Relaxed point defects in ZrGeSi2 (Cmcm)

Each is one defect in a periodic cell, named by the atoms that it adds and removes. Nearby atoms may have rearranged, and its site needn't be the most stable one. Unless it was free, the lattice is the bulk crystal's, which may come from another functional.

One interstitial He atom (Ge20HeSi40Zr20), relaxed in r2SCAN with the lattice free:
81
Lattice="0 0 -7.5093 -3.7507 0 -11.2639 -1.8752 51.8237 0" pbc="T T T"
Si -3.751 0.689 -17.835
Si -3.751 6.283 -17.835
Si -3.739 4.886 -15.958
Zr -3.75 8.748 -15.958
Si -3.751 13.897 -15.958
Ge -3.751 18.414 -15.958
Zr -3.751 23.703 -15.958
Si -3.751 0.689 -14.081
Si -3.751 6.283 -14.081
Ge -3.751 10.902 -14.081
Si -3.751 15.418 -14.081
Zr -3.751 20.622 -14.081
Ge -3.751 25.905 -14.081
Si -3.75 30.411 -14.081
Zr -3.75 35.603 -14.081
Ge -3.75 40.906 -14.081
Si -1.876 3.521 -12.203
Si -3.764 4.886 -12.203
Zr -3.752 8.748 -12.203
Si -3.751 13.897 -12.203
Ge -3.751 18.414 -12.203
Zr -3.751 23.703 -12.203
Si -3.75 28.895 -12.203
Ge -3.75 33.402 -12.203
Zr -3.75 38.686 -12.203
Si -3.75 44.049 -12.203
Si -3.751 49.684 -12.203
Si -5.594 51.093 -12.203
Si -1.876 2.109 -10.359
Si -1.876 7.764 -10.329
Ge -3.751 10.902 -10.326
Zr -1.876 13.13 -10.326
Si -3.751 15.418 -10.326
Ge -1.875 18.414 -10.326
Zr -3.751 20.622 -10.326
Si -1.875 22.92 -10.326
Ge -3.751 25.905 -10.326
Si -3.75 30.411 -10.326
Zr -3.75 35.603 -10.326
Ge -3.75 40.906 -10.326
Si -3.751 48.314 -10.314
He -1.876 0.692 -8.449
Si -1.876 3.483 -8.449
Ge -1.876 10.909 -8.449
Zr -1.876 16.213 -8.449
Si -1.875 21.404 -8.449
Ge -1.875 25.91 -8.449
Si -3.75 28.895 -8.449
Zr -1.875 31.193 -8.449
Ge -3.75 33.402 -8.449
Si -1.875 36.397 -8.449
Zr -3.75 38.685 -8.449
Ge -1.875 40.913 -8.449
Si -3.75 44.054 -8.449
Si -3.751 49.72 -8.449
Si -1.876 7.764 -6.569
Zr -1.876 13.13 -6.571
Ge -1.875 18.414 -6.571
Si -1.875 22.92 -6.571
Zr -1.875 28.112 -6.571
Ge -1.875 33.401 -6.571
Si -1.875 37.918 -6.571
Zr -1.875 43.067 -6.571
Si -1.875 46.929 -6.571
Si -3.751 48.314 -6.583
Si -1.876 2.109 -6.539
Ge -1.876 10.909 -4.694
Zr -1.876 16.213 -4.694
Si -1.875 21.404 -4.694
Ge -1.875 25.91 -4.694
Zr -1.875 31.193 -4.694
Si -1.875 36.397 -4.694
Ge -1.875 40.913 -4.694
Si -1.878 45.532 -4.694
Si -1.907 51.093 -4.694
Zr -1.875 28.112 -2.817
Ge -1.875 33.401 -2.817
Si -1.875 37.918 -2.817
Zr -1.875 43.067 -2.817
Si -1.875 46.929 -2.817
Si -1.872 45.532 -0.939
